Relaxed structures: Ca2AuO2Br

Films of Ca2AuO2Br with (11-20) faces were cut to different thicknesses. Each has the bulk's composition, and bare surfaces. Indices refer to the conventional cell of the ordered crystal (R-3m). The in-plane lattice was held at the bulk's, and all atoms relaxed.

Ca2AuO2Br (R-3m), relaxed in HSE06:
{"group": "R-3m", "cell": {"a": 3.8, "c": 28.782}, "sites": [["Au", "3a", 0, 0, 0], ["Br", "3b", 0, 0, 0.5], ["Ca", "6c", 0, 0, 0.244], ["O", "6c", 0, 0, 0.0698]]}

Ca2AuO2Br (R-3m), relaxed in r2SCAN+D4:
{"group": "R-3m", "cell": {"a": 3.783, "c": 28.495}, "sites": [["Au", "3a", 0, 0, 0], ["Br", "3b", 0, 0, 0.5], ["Ca", "6c", 0, 0, 0.2437], ["O", "6c", 0, 0, 0.0706]]}

The (11-20) surface of Ca2AuO2Br (R-3m), 3.8 Å film, relaxed in HSE06:
12
Lattice="9.842 0.0167 0 -1.4781 6.4138 0 0 0 14.8846" pbc="T T F"
Br 4.921 0.008 6.247
O 7.112 3.132 6.62
Au -0.739 3.207 6.624
O 1.252 3.299 6.62
Ca 2.385 1.541 6.788
Ca 5.979 4.89 6.788
Ca 6.718 1.683 8.097
Ca 1.646 4.748 8.097
Au 0 0 8.261
O 1.991 0.092 8.265
O 6.373 6.339 8.265
Br 4.182 3.215 8.638

The (11-20) surface of Ca2AuO2Br (R-3m), 3.8 Å film, relaxed in PBEsol:
12
Lattice="9.6903 0 0 -1.4661 6.3617 0 0 0 14.8846" pbc="T T F"
Br 4.845 0 6.296
O 6.978 3.046 6.608
O 1.246 3.316 6.608
Au -0.733 3.181 6.665
Ca 2.342 1.536 6.757
Ca 5.882 4.825 6.757
Ca 6.615 1.644 8.128
Ca 1.609 4.717 8.128
Au 0 0 8.219
O 1.979 0.135 8.276
O 6.245 6.227 8.276
Br 4.112 3.181 8.589

The (11-20) surface of Ca2AuO2Br (R-3m), 3.8 Å film, relaxed in r2SCAN:
12
Lattice="9.7779 0.0037 0 -1.4769 6.4087 0 0 0 14.8846" pbc="T T F"
Br 4.889 0.002 6.27
O 7.047 3.095 6.614
O 1.254 3.317 6.614
Au -0.738 3.204 6.654
Ca 2.364 1.534 6.755
Ca 5.937 4.878 6.755
Ca 6.675 1.674 8.129
Ca 1.626 4.738 8.129
Au 0 0 8.23
O 1.993 0.113 8.271
O 6.308 6.299 8.271
Br 4.15 3.206 8.614

The (11-20) surface of Ca2AuO2Br (R-3m), 3.8 Å film, relaxed in r2SCAN+D4:
12
Lattice="9.7461 0.0044 0 -1.4716 6.3857 0 0 0 14.8846" pbc="T T F"
Br 4.873 0.002 6.267
O 7.019 3.073 6.608
O 1.255 3.318 6.608
Ca 2.356 1.53 6.747
Au -0.736 3.193 6.651
Ca 5.918 4.86 6.747
Ca 6.654 1.667 8.138
Ca 1.621 4.723 8.138
Au 0 0 8.234
O 1.991 0.125 8.276
O 6.283 6.265 8.276
Br 4.137 3.195 8.617

The (11-20) surface of Ca2AuO2Br (R-3m), 5.7 Å film, relaxed in HSE06:
18
Lattice="9.842 0.0167 0 -1.4781 6.4138 0 0 0 16.7692" pbc="T T F"
Br 4.921 0.008 6.147
Ca 2.357 1.513 6.592
Au -0.739 3.207 6.596
O 7.107 3.153 6.638
O 1.257 3.277 6.638
Ca 6.007 4.917 6.592
Au 0 0 8.385
O 1.992 0.294 8.385
Ca 6.884 1.814 8.385
Br 4.182 3.215 8.385
Ca 1.48 4.617 8.385
O 6.372 6.136 8.385
O 7.107 3.153 10.131
O 1.257 3.277 10.131
Ca 2.357 1.513 10.177
Au -0.739 3.207 10.173
Ca 6.007 4.917 10.177
Br 4.921 0.008 10.622

The (11-20) surface of Ca2AuO2Br (R-3m), 5.7 Å film, relaxed in PBEsol:
18
Lattice="9.6903 0 0 -1.4661 6.3617 0 0 0 16.7692" pbc="T T F"
Br 4.845 0 6.253
Ca 2.298 1.534 6.595
Ca 5.926 4.828 6.595
O 6.971 3.041 6.657
Au -0.733 3.181 6.684
O 1.253 3.32 6.657
Au 0 0 8.385
O 1.971 0.343 8.385
Ca 6.72 1.708 8.385
Br 4.112 3.181 8.385
Ca 1.504 4.654 8.385
O 6.253 6.019 8.385
O 6.971 3.041 10.112
Au -0.733 3.181 10.086
O 1.253 3.32 10.112
Ca 2.298 1.534 10.174
Ca 5.926 4.828 10.174
Br 4.845 0 10.516

The (11-20) surface of Ca2AuO2Br (R-3m), 5.7 Å film, relaxed in r2SCAN:
18
Lattice="9.7779 0.0037 0 -1.4769 6.4087 0 0 0 16.7692" pbc="T T F"
Br 4.889 0.002 6.213
Ca 2.322 1.533 6.584
O 7.041 3.09 6.65
Au -0.738 3.204 6.65
O 1.26 3.323 6.65
Ca 5.979 4.88 6.584
Au 0 0 8.385
O 1.988 0.328 8.385
Ca 6.791 1.744 8.385
Br 4.15 3.206 8.385
Ca 1.51 4.669 8.385
O 6.313 6.085 8.385
O 7.041 3.09 10.119
Au -0.738 3.204 10.119
O 1.26 3.323 10.119
Ca 2.322 1.533 10.186
Ca 5.979 4.88 10.186
Br 4.889 0.002 10.556

The (11-20) surface of Ca2AuO2Br (R-3m), 5.7 Å film, relaxed in r2SCAN+D4:
18
Lattice="9.7461 0.0044 0 -1.4716 6.3857 0 0 0 16.7692" pbc="T T F"
Br 4.873 0.002 6.222
Ca 2.312 1.532 6.581
O 7.014 3.064 6.649
O 1.261 3.326 6.649
Ca 5.962 4.858 6.581
Au -0.736 3.193 6.653
Au 0 0 8.385
O 1.984 0.336 8.385
Ca 6.758 1.726 8.385
Br 4.137 3.195 8.385
Ca 1.516 4.664 8.385
O 6.291 6.054 8.385
O 7.014 3.064 10.12
Au -0.736 3.193 10.116
O 1.261 3.326 10.12
Ca 2.312 1.532 10.188
Ca 5.962 4.858 10.188
Br 4.873 0.002 10.547

The (11-20) surface of Ca2AuO2Br (R-3m), 7.5 Å film, relaxed in HSE06:
24
Lattice="9.842 0.0167 0 -1.4781 6.4138 0 0 0 18.6538" pbc="T T F"
Br 4.921 0.008 6.153
Ca 2.378 1.567 6.643
O 7.115 3.108 6.643
Au -0.739 3.207 6.623
O 1.249 3.323 6.643
Ca 5.986 4.863 6.643
Ca 6.865 1.71 8.294
Ca 1.499 4.72 8.294
Au 0 0 8.376
O 1.984 0.348 8.398
Br 4.182 3.215 8.362
O 6.379 6.082 8.398
Br 4.921 0.008 10.292
O 7.118 2.875 10.256
Au -0.739 3.207 10.278
O 1.245 3.555 10.256
Ca 2.238 1.514 10.36
Ca 6.126 4.917 10.36
Au 0 0 12.03
O 1.988 0.116 12.011
Ca 6.725 1.656 12.011
Ca 1.639 4.774 12.011
O 6.376 6.315 12.011
Br 4.182 3.215 12.501

The (11-20) surface of Ca2AuO2Br (R-3m), 7.5 Å film, relaxed in PBEsol:
24
Lattice="9.6903 0 0 -1.4661 6.3617 0 0 0 18.6538" pbc="T T F"
Br 4.845 0 6.248
Ca 2.31 1.558 6.653
O 6.98 3.018 6.659
Au -0.733 3.181 6.706
O 1.244 3.344 6.659
Ca 5.914 4.804 6.653
Ca 6.723 1.637 8.306
Ca 1.501 4.725 8.306
Au 0 0 8.419
O 1.97 0.38 8.422
Br 4.112 3.181 8.357
O 6.254 5.982 8.422
O 6.987 2.801 10.231
Au -0.733 3.181 10.235
O 1.237 3.56 10.231
Br 4.845 0 10.297
Ca 2.235 1.544 10.348
Ca 5.99 4.818 10.348
Au 0 0 11.948
O 1.977 0.163 11.995
Ca 6.648 1.623 12.001
Ca 1.577 4.739 12.001
O 6.247 6.199 11.995
Br 4.112 3.181 12.406

The (11-20) surface of Ca2AuO2Br (R-3m), 7.5 Å film, relaxed in r2SCAN:
24
Lattice="9.7779 0.0037 0 -1.4769 6.4087 0 0 0 18.6538" pbc="T T F"
Br 4.889 0.002 6.199
Ca 2.334 1.563 6.632
Ca 5.967 4.85 6.632
O 7.05 3.061 6.654
Au -0.738 3.204 6.677
O 1.251 3.351 6.654
Ca 6.787 1.663 8.302
Ca 1.514 4.749 8.302
Au 0 0 8.398
O 1.985 0.37 8.411
Br 4.15 3.206 8.353
O 6.316 6.042 8.411
O 7.055 2.838 10.243
O 1.246 3.575 10.243
Br 4.889 0.002 10.301
Au -0.738 3.204 10.256
Ca 2.253 1.545 10.351
Ca 6.048 4.867 10.351
Au 0 0 11.976
O 1.99 0.147 11.999
Ca 6.706 1.645 12.022
Ca 1.595 4.767 12.022
O 6.311 6.266 11.999
Br 4.15 3.206 12.455

The (11-20) surface of Ca2AuO2Br (R-3m), 7.5 Å film, relaxed in r2SCAN+D4:
24
Lattice="9.7461 0.0044 0 -1.4716 6.3857 0 0 0 18.6538" pbc="T T F"
Br 4.873 0.002 6.211
Ca 2.321 1.559 6.631
Ca 5.954 4.831 6.631
O 7.023 3.037 6.656
Au -0.736 3.193 6.685
O 1.252 3.353 6.656
Ca 6.754 1.647 8.305
Ca 1.52 4.743 8.305
Au 0 0 8.405
O 1.981 0.378 8.415
Br 4.137 3.195 8.356
O 6.293 6.012 8.415
O 7.029 2.819 10.239
Au -0.736 3.193 10.249
O 1.246 3.571 10.239
Br 4.873 0.002 10.298
Ca 2.256 1.55 10.348
Ca 6.019 4.84 10.348
Au 0 0 11.969
O 1.987 0.16 11.998
Ca 6.689 1.638 12.023
Ca 1.585 4.752 12.023
O 6.287 6.23 11.998
Br 4.137 3.195 12.443

The (11-20) surface of Ca2AuO2Br (R-3m), 9.4 Å film, relaxed in HSE06:
30
Lattice="9.842 0.0167 0 -1.4781 6.4138 0 0 0 20.5384" pbc="T T F"
Br 4.921 0.008 6.097
Ca 2.377 1.579 6.605
Ca 5.987 4.851 6.605
O 7.114 3.1 6.682
Au -0.739 3.207 6.659
O 1.25 3.33 6.682
Ca 6.838 1.684 8.33
Br 4.182 3.215 8.319
Ca 1.526 4.746 8.33
Au 0 0 8.353
O 1.976 0.367 8.371
O 6.388 6.063 8.371
Br 4.921 0.008 10.269
Ca 2.207 1.577 10.269
O 7.124 2.831 10.269
Au -0.739 3.207 10.269
O 1.24 3.6 10.269
Ca 6.157 4.854 10.269
Au 0 0 12.186
O 1.976 0.367 12.167
Ca 6.838 1.684 12.209
Br 4.182 3.215 12.219
Ca 1.526 4.746 12.209
O 6.388 6.063 12.167
Ca 2.377 1.579 13.933
O 7.114 3.1 13.856
Au -0.739 3.207 13.879
O 1.25 3.33 13.856
Ca 5.987 4.851 13.933
Br 4.921 0.008 14.441

The (11-20) surface of Ca2AuO2Br (R-3m), 9.4 Å film, relaxed in PBEsol:
30
Lattice="9.6903 0 0 -1.4661 6.3617 0 0 0 20.5384" pbc="T T F"
Br 4.845 0 6.2
Ca 2.324 1.568 6.622
Ca 5.9 4.794 6.622
O 6.978 3.022 6.706
Au -0.733 3.181 6.744
O 1.246 3.339 6.706
Br 4.112 3.181 8.34
Au 0 0 8.387
O 1.962 0.391 8.395
Ca 6.71 1.625 8.351
Ca 1.514 4.737 8.351
O 6.262 5.971 8.395
Br 4.845 0 10.269
Ca 2.182 1.594 10.269
O 6.991 2.76 10.269
Au -0.733 3.181 10.269
O 1.233 3.602 10.269
Ca 6.042 4.767 10.269
O 1.962 0.391 12.144
O 6.262 5.971 12.144
Au 0 0 12.152
Ca 6.71 1.625 12.187
Br 4.112 3.181 12.198
Ca 1.514 4.737 12.187
O 6.978 3.022 13.833
Au -0.733 3.181 13.794
O 1.246 3.339 13.833
Ca 2.324 1.568 13.917
Ca 5.9 4.794 13.917
Br 4.845 0 14.339

The (11-20) surface of Ca2AuO2Br (R-3m), 9.4 Å film, relaxed in r2SCAN:
30
Lattice="9.7779 0.0037 0 -1.4769 6.4087 0 0 0 20.5384" pbc="T T F"
Br 4.889 0.002 6.147
Ca 2.343 1.572 6.597
Ca 5.958 4.84 6.597
O 7.048 3.063 6.691
Au -0.738 3.204 6.705
O 1.253 3.349 6.691
Ca 6.773 1.648 8.338
Br 4.15 3.206 8.321
Ca 1.528 4.764 8.338
Au 0 0 8.373
O 1.976 0.384 8.384
O 6.325 6.029 8.384
Br 4.889 0.002 10.269
Ca 2.205 1.601 10.269
O 7.06 2.793 10.269
Au -0.738 3.204 10.269
O 1.241 3.62 10.269
Ca 6.096 4.812 10.269
Au 0 0 12.166
O 1.976 0.384 12.155
Ca 6.773 1.648 12.2
Br 4.15 3.206 12.217
Ca 1.528 4.764 12.2
O 6.325 6.029 12.155
O 7.048 3.063 13.847
Au -0.738 3.204 13.833
O 1.253 3.349 13.847
Ca 2.343 1.572 13.941
Ca 5.958 4.84 13.941
Br 4.889 0.002 14.392

The (11-20) surface of Ca2AuO2Br (R-3m), 9.4 Å film, relaxed in r2SCAN+D4:
30
Lattice="9.7461 0.0044 0 -1.4716 6.3857 0 0 0 20.5384" pbc="T T F"
Br 4.873 0.002 6.164
Ca 2.331 1.567 6.6
Ca 5.943 4.823 6.6
O 7.021 3.042 6.694
Au -0.736 3.193 6.713
O 1.253 3.348 6.694
Ca 6.744 1.635 8.343
Br 4.137 3.195 8.328
Ca 1.531 4.755 8.343
Au 0 0 8.385
O 1.973 0.389 8.39
O 6.301 6.001 8.39
Br 4.873 0.002 10.269
Ca 2.207 1.604 10.269
O 7.034 2.775 10.269
Au -0.736 3.193 10.269
O 1.241 3.615 10.269
Ca 6.067 4.787 10.269
O 1.973 0.389 12.148
O 6.301 6.001 12.148
Au 0 0 12.154
Ca 6.744 1.635 12.195
Br 4.137 3.195 12.21
Ca 1.531 4.755 12.195
O 7.021 3.042 13.844
Au -0.736 3.193 13.825
O 1.253 3.348 13.844
Ca 2.331 1.567 13.939
Ca 5.943 4.823 13.939
Br 4.873 0.002 14.374
